Relaxed structures: I4/mmm WSi2(001) on C2/m NbAs2(001)

8 cells of WSi2(001) on 5 of NbAs2(001), with [1-20] along [1-30]; the film is strained by +0.4% and −3.3% in the plane and +0.7% along its normal. The learned potential PET-MAD placed the film on the substrate, for up to three pairs of terminations. DFT then relaxed up to 6 Å on each side of the interface, with the rest of the substrate held and the rest of the film rigid, and the same atoms of each slab alone.

The interface (40 As, 20 Nb, 48 Si and 24 W atoms), relaxed in r2SCAN+rVV10:
132
Lattice="5.1067 4.6809 0 -6.809 9.3619 0 0 0 38.4" pbc="T T F"
As -3.403 5.404 7.137
As 0.001 5.404 7.137
As 3.406 5.404 7.137
As -5.106 10.085 7.137
As -1.701 10.085 7.137
As 0.001 2.426 7.595
As -5.106 7.106 7.595
As -1.701 7.106 7.595
As 1.703 7.106 7.595
As -3.403 11.787 7.595
Nb 1.701 1.637 9.618
Nb -3.406 6.318 9.618
Nb -0.001 6.318 9.618
Nb 3.403 6.318 9.618
Nb -1.703 10.999 9.618
As -1.7 4.31 10.131
As 1.704 4.31 10.131
As -3.402 8.991 10.131
As 0.002 8.991 10.131
As -1.7 13.672 10.131
As -0.003 2.135 11.69
As -1.705 6.816 11.69
As 1.699 6.816 11.69
As -3.407 11.496 11.69
As -0.003 11.496 11.69
Nb -3.405 4.796 12.248
Nb 0 4.796 12.248
Nb 3.405 4.796 12.248
Nb -5.107 9.477 12.248
Nb -1.702 9.477 12.248
As -1.702 3.963 14.12
As 1.702 3.963 14.12
As -3.405 8.644 14.12
As 0 8.644 14.12
As -1.702 13.325 14.12
As -3.402 6.218 14.508
As -0.002 6.22 14.504
As 3.406 6.222 14.502
As -5.105 10.894 14.506
As -1.698 10.899 14.522
Nb -0.002 0.701 16.389
Nb -1.697 5.378 16.378
Nb 1.7 5.377 16.368
Nb -3.415 10.063 16.384
Nb 0.029 10.064 16.412
As 3.38 3.376 16.943
As 0.004 3.383 16.992
As 1.712 8.049 16.997
As -5.109 8.069 17.018
As -1.683 8.074 16.974
As 0.026 5.945 18.423
As -3.371 6.032 18.394
As 3.393 5.981 18.408
As -5.109 10.674 18.419
As -1.658 10.62 18.548
Nb 1.726 3.904 19.042
Nb 0.039 8.59 19.02
Nb -1.772 13.33 19.006
Nb -1.687 4.001 19.063
Nb -3.382 8.63 19.064
Si 1.087 6.877 20.767
Si -0.819 10.858 20.84
Si -3.611 12.08 20.765
Si -3.167 5.022 20.86
Si 4.116 5.605 20.859
Si -1.802 7.885 20.878
Si -4.989 9.12 20.915
Si 0 3.814 20.956
W 2.034 4.795 22.096
W -2.894 10.001 22.122
W 1.001 1.845 22.223
W -2.035 2.946 22.16
W -1.006 5.854 22.172
W -3.941 7.089 22.159
W 0.088 8.827 22.216
W -1.78 12.934 22.203
Si 4.071 5.614 23.449
Si 1.019 6.783 23.43
Si -1.927 7.944 23.44
Si -3.809 12.071 23.427
Si 0.011 3.863 23.453
Si -2.998 5.03 23.455
Si -4.883 9.132 23.463
Si -0.86 10.877 23.457
Si 0.964 1.815 24.772
Si -2.032 2.975 24.77
Si 2.028 4.743 24.768
Si -0.965 5.904 24.767
Si -3.943 7.074 24.77
Si 0.101 8.829 24.784
Si -2.872 10.006 24.765
Si -1.805 12.927 24.784
W -0.001 3.859 26.083
W -2.98 5.029 26.083
W 4.041 5.614 26.083
W 1.062 6.785 26.083
W -1.916 7.955 26.083
W -4.895 9.125 26.083
W -0.853 10.88 26.083
W -3.831 12.051 26.083
Si 0.957 1.81 27.387
Si -2.022 2.98 27.387
Si 2.021 4.735 27.387
Si -0.958 5.905 27.387
Si -3.937 7.076 27.387
Si 0.106 8.831 27.387
Si -2.873 10.001 27.387
Si -1.809 12.927 27.387
Si 0.001 3.857 28.701
Si -2.978 5.027 28.701
Si 4.044 5.612 28.701
Si 1.065 6.783 28.701
Si -1.914 7.953 28.701
Si -4.893 9.123 28.701
Si -0.85 10.878 28.701
Si -3.829 12.049 28.701
W 0.958 1.811 29.949
W -2.021 2.981 29.949
W 2.022 4.736 29.949
W -0.957 5.906 29.949
W -3.936 7.077 29.949
W 0.106 8.832 29.949
W -2.872 10.002 29.949
W -1.808 12.928 29.949
Si 0.003 3.861 31.268
Si -2.976 5.031 31.268
Si 4.045 5.616 31.268
Si 1.067 6.786 31.268
Si -1.912 7.957 31.268
Si -4.891 9.127 31.268
Si -0.848 10.882 31.268
Si -3.827 12.052 31.268

The strained slab of I4/mmm WSi2(001) alone (48 Si and 24 W atoms), relaxed in r2SCAN+rVV10:
72
Lattice="5.1067 4.6809 0 -6.809 9.3619 0 0 0 24" pbc="T T F"
Si -0.029 3.852 6.846
Si -3.008 5.022 6.846
Si 4.014 5.607 6.846
Si 1.035 6.778 6.846
Si -1.944 7.948 6.846
Si -4.923 9.118 6.846
Si -0.88 10.873 6.846
Si -3.859 12.043 6.846
W 0.928 1.804 8.099
W -2.05 2.974 8.099
W 1.992 4.73 8.099
W -0.986 5.9 8.099
W -3.965 7.07 8.099
W 0.077 8.825 8.099
W -2.902 9.995 8.099
W -1.838 12.921 8.099
Si -0.029 3.852 9.383
Si -3.008 5.022 9.383
Si 4.014 5.607 9.383
Si 1.035 6.777 9.383
Si -1.944 7.948 9.383
Si -4.923 9.118 9.383
Si -0.88 10.873 9.383
Si -3.859 12.043 9.383
Si 0.928 1.804 10.697
Si -2.051 2.974 10.697
Si 1.992 4.729 10.697
Si -0.987 5.9 10.697
Si -3.966 7.07 10.697
Si 0.077 8.825 10.697
Si -2.902 9.995 10.697
Si -1.839 12.921 10.697
W -0.03 3.852 11.999
W -3.009 5.022 11.999
W 4.013 5.607 11.999
W 1.034 6.777 11.999
W -1.945 7.948 11.999
W -4.924 9.118 11.999
W -0.881 10.873 11.999
W -3.86 12.043 11.999
Si 0.929 1.802 13.303
Si -2.05 2.973 13.303
Si 1.993 4.728 13.303
Si -0.986 5.898 13.303
Si -3.965 7.068 13.303
Si 0.078 8.824 13.303
Si -2.901 9.994 13.303
Si -1.837 12.92 13.303
Si -0.027 3.85 14.617
Si -3.006 5.02 14.617
Si 4.016 5.605 14.617
Si 1.037 6.775 14.617
Si -1.942 7.946 14.617
Si -4.921 9.116 14.617
Si -0.878 10.871 14.617
Si -3.857 12.041 14.617
W 0.929 1.803 15.865
W -2.05 2.974 15.865
W 1.993 4.729 15.865
W -0.986 5.899 15.865
W -3.965 7.069 15.865
W 0.078 8.825 15.865
W -2.901 9.995 15.865
W -1.837 12.921 15.865
Si -0.026 3.854 17.184
Si -3.005 5.024 17.184
Si 4.017 5.609 17.184
Si 1.038 6.779 17.184
Si -1.941 7.949 17.184
Si -4.92 9.12 17.184
Si -0.877 10.875 17.184
Si -3.856 12.045 17.184

The interface (40 As, 20 Nb, 48 Si and 24 W atoms), relaxed in r2SCAN+rVV10:
132
Lattice="5.1067 4.6809 0 -6.809 9.3619 0 0 0 38.4" pbc="T T F"
As 0.001 3.138 7.089
As 3.405 3.138 7.089
As -5.106 7.819 7.089
As -1.702 7.819 7.089
As 1.703 7.819 7.089
Nb 1.703 1.64 8.48
Nb -3.404 6.32 8.48
Nb 0.001 6.32 8.48
Nb 3.405 6.32 8.48
Nb -1.701 11.001 8.48
As -1.699 4.295 9.034
As 1.706 4.295 9.034
As -3.401 8.976 9.034
As 0.003 8.976 9.034
As -1.699 13.657 9.034
As 0 2.13 10.578
As -1.702 6.811 10.578
As 1.702 6.811 10.578
As -3.404 11.492 10.578
As 0 11.492 10.578
Nb -3.403 4.801 11.171
Nb 0.001 4.801 11.171
Nb 3.405 4.801 11.171
Nb -5.106 9.482 11.171
Nb -1.701 9.482 11.171
As -1.702 3.963 13.035
As 1.702 3.963 13.035
As -3.405 8.644 13.035
As 0 8.644 13.035
As -1.702 13.325 13.035
As -3.404 6.232 13.423
As 0 6.232 13.423
As 3.405 6.232 13.423
As -5.107 10.912 13.423
As -1.702 10.912 13.423
Nb -0.013 0.702 15.278
Nb -1.742 5.373 15.296
Nb 1.703 5.395 15.298
Nb -3.39 10.106 15.299
Nb 0.011 10.078 15.304
As -1.697 8.082 15.935
As 1.694 8.072 15.947
As -0.015 3.398 15.973
As 3.416 3.407 15.971
As -5.116 8.118 15.968
As -0.047 5.969 17.221
As -5.158 10.713 17.233
As 3.441 6.04 17.317
As -1.607 10.744 17.326
As -3.433 6.006 17.371
Nb 1.77 4.062 18.049
Nb -3.288 8.84 17.985
Nb -1.714 4.025 18.097
Nb 0.017 8.511 18.059
Nb -1.713 13.379 18.12
As 1.403 6.566 19.416
As -3.64 11.549 19.436
As -1.815 7.339 19.519
As 0.049 2.997 19.618
As -4.913 7.978 19.69
Si 0.048 8.613 20.734
Si 0.786 0.991 20.811
Si -1.113 5.183 20.798
Si 1.999 4.166 20.861
Si -2.846 9.387 20.892
Si -4.064 6.264 21.008
Si 3.029 7.121 21.027
Si -1.91 12.361 20.99
W 0.947 6.175 22.185
W -1.977 7.323 22.187
W -3.957 11.417 22.177
W -0.043 3.218 22.261
W -3.036 4.4 22.309
W 3.965 4.988 22.274
W -4.939 8.485 22.286
W -0.974 10.298 22.346
Si 0.889 1.177 23.533
Si 1.927 4.134 23.522
Si -1.019 5.286 23.523
Si 0.006 8.204 23.511
Si -2.966 9.376 23.547
Si -4.001 6.472 23.559
Si 2.999 7.035 23.558
Si -1.904 12.318 23.566
Si -0.082 3.237 24.868
Si -3.066 4.409 24.869
Si 3.958 4.995 24.868
Si 0.973 6.168 24.855
Si -1.99 7.332 24.864
Si -4.982 8.504 24.879
Si -0.935 10.256 24.879
Si -3.922 11.431 24.858
W 0.874 1.189 26.175
W 1.938 4.115 26.175
W -1.041 5.285 26.175
W -4.02 6.455 26.175
W 3.002 7.04 26.175
W 0.023 8.211 26.175
W -2.956 9.381 26.175
W -1.892 12.306 26.175
Si -0.082 3.236 27.478
Si -3.061 4.406 27.478
Si 3.961 4.991 27.478
Si 0.981 6.161 27.478
Si -1.997 7.331 27.478
Si -4.976 8.502 27.478
Si -0.934 10.257 27.478
Si -3.912 11.427 27.478
Si 0.876 1.187 28.793
Si 1.94 4.113 28.793
Si -1.039 5.283 28.793
Si -4.018 6.453 28.793
Si 3.004 7.038 28.793
Si 0.025 8.209 28.793
Si -2.954 9.379 28.793
Si -1.89 12.304 28.793
W -0.082 3.237 30.041
W -3.061 4.407 30.041
W 3.961 4.992 30.041
W 0.982 6.162 30.041
W -1.997 7.332 30.041
W -4.976 8.502 30.041
W -0.933 10.258 30.041
W -3.912 11.428 30.041
Si 0.878 1.191 31.36
Si 1.942 4.117 31.36
Si -1.037 5.287 31.36
Si -4.016 6.457 31.36
Si 3.006 7.042 31.36
Si 0.027 8.212 31.36
Si -2.952 9.383 31.36
Si -1.888 12.308 31.36
